Relaxed structures: In0.625Ga0.375As/In0.625Ga0.375As0.5P0.5 on In0.375Al0.625As(001)

Each layer is strained to the substrate's lattice, and an alloy is one quasirandom cell.

Bulk In0.625Ga0.375As0.5P0.5, strained in its (001) plane (8 As, 6 Ga, 10 In and 8 P atoms), relaxed in r2SCAN+rVV10:
32
Lattice="8.235 0 0 0 8.235 0 0 0 11.6176" pbc="T T T"
Ga 4.145 0.021 0.805
In 8.217 0.06 0.758
Ga 8.168 4.049 0.825
In 4.188 4.103 0.854
As 2.143 0.106 2.202
As 1.945 4.008 2.23
As 6.106 0.006 2.287
P 6.299 4.1 2.316
Ga 6.196 2.086 3.649
Ga 6.246 6.139 3.618
Ga 2.042 2.041 3.685
In 1.992 6.192 3.653
P 4.129 2.087 4.905
P 8.221 1.963 4.991
As 4.227 6.147 4.992
P 8.121 6.27 5.075
Ga 8.165 0.02 6.401
In 8.213 4.097 6.448
In 4.179 0.068 6.451
In 4.13 4.048 6.503
As 1.933 0.016 7.844
P 6.302 0.032 7.871
P 2.048 4.103 7.933
P 6.18 4.098 7.962
In 6.242 2.045 9.418
In 2.037 6.151 9.419
In 6.199 6.202 9.375
In 1.989 2.088 9.463
As 4.142 1.968 10.953
P 8.205 2.177 10.993
As 8.218 6.058 11.02
As 4.133 6.273 10.984

A superlattice of the two layers (36 As, 18 Ga, 30 In and 12 P atoms), relaxed in r2SCAN:
96
Lattice="8.235 0 0 0 8.235 0 0 0 35.5146" pbc="T T T"
In 8.211 0.028 0.679
In 4.142 0.061 0.678
Ga 4.136 4.052 0.681
In 8.23 4.089 0.663
As 2.167 4.103 2.14
As 6.079 4.076 2.15
As 2.059 0.003 2.249
As 6.177 0.022 2.282
In 2.096 2.089 3.812
In 6.146 2.095 3.822
In 2.105 6.136 3.794
In 6.136 6.125 3.759
As 8.215 6.065 5.323
As 8.228 2.16 5.359
As 4.144 6.176 5.443
As 4.132 2.054 5.463
Ga 4.143 4.119 6.811
Ga 8.192 4.121 6.802
Ga 4.157 8.229 6.831
In 8.191 8.222 6.813
As 2.051 4.119 8.095
As 2.16 8.231 8.207
As 6.163 4.118 8.265
As 6.07 8.232 8.379
In 2.091 2.097 9.723
Ga 6.131 2.094 9.725
In 2.091 6.136 9.723
Ga 6.131 6.138 9.723
As 8.133 2.065 11.134
As 8.133 6.168 11.127
As 4.209 2.157 11.261
As 4.208 6.075 11.253
Ga 4.162 4.122 12.726
In 8.2 4.121 12.735
In 8.198 8.23 12.71
In 4.147 8.227 12.752
As 2.173 4.122 14.167
As 6.066 4.135 14.243
As 2.036 8.227 14.29
As 6.194 8.214 14.345
In 2.09 2.099 15.831
In 6.144 2.087 15.835
In 2.078 6.132 15.853
In 6.153 6.144 15.904
As 8.221 2.201 17.379
As 4.13 1.986 17.462
As 0.008 6.029 17.456
As 4.104 6.254 17.508
In 8.22 0.03 18.817
Ga 4.139 0.022 18.915
Ga 8.178 4.076 18.946
In 4.17 4.102 18.996
As 2.129 0.108 20.3
As 6.118 0.004 20.375
As 1.936 4.013 20.368
P 6.301 4.107 20.425
Ga 6.205 2.083 21.749
Ga 6.247 6.144 21.729
Ga 2.037 2.034 21.799
In 1.992 6.206 21.771
P 4.134 2.083 23.01
P 8.219 1.964 23.105
As 4.229 6.151 23.106
P 8.119 6.272 23.188
Ga 8.16 0.022 24.509
In 4.18 0.069 24.566
In 4.131 4.046 24.614
In 8.213 4.098 24.563
As 1.929 0.019 25.95
P 6.305 0.035 25.979
P 2.048 4.105 26.051
P 6.182 4.101 26.08
In 6.25 2.042 27.531
In 2.034 6.161 27.532
In 6.211 6.212 27.488
In 1.986 2.082 27.576
As 4.145 1.954 29.052
P 8.206 2.163 29.119
As 8.221 6.076 29.149
As 4.138 6.294 29.081
Ga 4.15 0.026 30.546
In 8.222 0.064 30.543
In 4.195 4.109 30.529
Ga 8.166 4.049 30.551
As 1.972 4.014 31.91
As 2.171 0.113 31.975
P 6.276 4.103 32.017
As 6.086 0.011 32.061
Ga 2.09 2.094 33.412
Ga 6.174 2.123 33.393
Ga 6.218 6.109 33.357
In 2.032 6.158 33.375
P 0.01 2.051 34.648
P 4.133 2.176 34.728
P 8.133 6.183 34.74
As 4.224 6.062 34.801
